Relaxed structures: WZn6

In WZn6, every Zn atom was replaced by Li, Mg or Cd. Each began in the structure of WZn6, and the atoms and the lattice relaxed within its symmetry.

WZn6 (Fm-3m), relaxed in PBEsol (VASP):
{"group": "Fm-3m", "cell": {"a": 7.59}, "sites": [["W", "4a", 0, 0, 0], ["Zn", "24d", 0, 0.25, 0.25]]}

WZn6 (Fm-3m), relaxed in LDA (Quantum ESPRESSO):
{"group": "Fm-3m", "cell": {"a": 7.482}, "sites": [["W", "4a", 0, 0, 0], ["Zn", "24d", 0, 0.25, 0.25]]}

WZn6 (Fm-3m), relaxed in OFR2 (VASP):
{"group": "Fm-3m", "cell": {"a": 7.576}, "sites": [["W", "4a", 0, 0, 0], ["Zn", "24d", 0, 0.25, 0.25]]}

WZn6 (Fm-3m), relaxed in HSEsol (VASP):
{"group": "Fm-3m", "cell": {"a": 7.601}, "sites": [["W", "4a", 0, 0, 0], ["Zn", "24d", 0, 0.25, 0.25]]}

WZn6 (Fm-3m), relaxed in HSE06 (VASP):
{"group": "Fm-3m", "cell": {"a": 7.693}, "sites": [["W", "4a", 0, 0, 0], ["Zn", "24d", 0, 0.25, 0.25]]}

WZn6 (Fm-3m), relaxed in optB88-vdW (SIESTA):
{"group": "Fm-3m", "cell": {"a": 7.649}, "sites": [["W", "4a", 0, 0, 0], ["Zn", "24d", 0, 0.25, 0.25]]}

WLi6 (Fm-3m), unstable to distortion according to a learned potential, relaxed in r2SCAN (GPAW) (doubtful: a missing or small moment may come from starting with too little spin, or none):
{"group": "Fm-3m", "cell": {"a": 8.135}, "sites": [["Li", "24d", 0, 0.25, 0.25], ["W", "4a", 0, 0, 0]]}

WLi6 (Fm-3m), unstable to distortion according to a learned potential, relaxed in OFR2 (VASP) (doubtful: a missing or small moment may come from starting with too little spin, or none):
{"group": "Fm-3m", "cell": {"a": 8.0}, "sites": [["Li", "24d", 0, 0.25, 0.25], ["W", "4a", 0, 0, 0]]}

WLi6 (Fm-3m), unstable to distortion according to a learned potential, relaxed in optB88-vdW (SIESTA) (doubtful: a missing or small moment may come from starting with too little spin, or none):
{"group": "Fm-3m", "cell": {"a": 8.06}, "sites": [["Li", "24d", 0, 0.25, 0.25], ["W", "4a", 0, 0, 0]]}

WMg6 (Fm-3m), relaxed in OFR2 (VASP):
{"group": "Fm-3m", "cell": {"a": 8.425}, "sites": [["Mg", "24d", 0, 0.25, 0.25], ["W", "4a", 0, 0, 0]]}

WMg6 (Fm-3m), relaxed in HSE06 (VASP):
{"group": "Fm-3m", "cell": {"a": 8.467}, "sites": [["Mg", "24d", 0, 0.25, 0.25], ["W", "4a", 0, 0, 0]]}

WMg6 (Fm-3m), relaxed in optB88-vdW (SIESTA):
{"group": "Fm-3m", "cell": {"a": 8.508}, "sites": [["Mg", "24d", 0, 0.25, 0.25], ["W", "4a", 0, 0, 0]]}

WCd6 (Fm-3m), relaxed in LDA (Quantum ESPRESSO):
{"group": "Fm-3m", "cell": {"a": 8.238}, "sites": [["Cd", "24d", 0, 0.25, 0.25], ["W", "4a", 0, 0, 0]]}

WCd6 (Fm-3m), relaxed in r2SCAN (GPAW):
{"group": "Fm-3m", "cell": {"a": 8.412}, "sites": [["Cd", "24d", 0, 0.25, 0.25], ["W", "4a", 0, 0, 0]]}

WCd6 (Fm-3m), relaxed in OFR2 (VASP):
{"group": "Fm-3m", "cell": {"a": 8.376}, "sites": [["Cd", "24d", 0, 0.25, 0.25], ["W", "4a", 0, 0, 0]]}

WCd6 (Fm-3m), relaxed in optB88-vdW (SIESTA):
{"group": "Fm-3m", "cell": {"a": 8.467}, "sites": [["Cd", "24d", 0, 0.25, 0.25], ["W", "4a", 0, 0, 0]]}
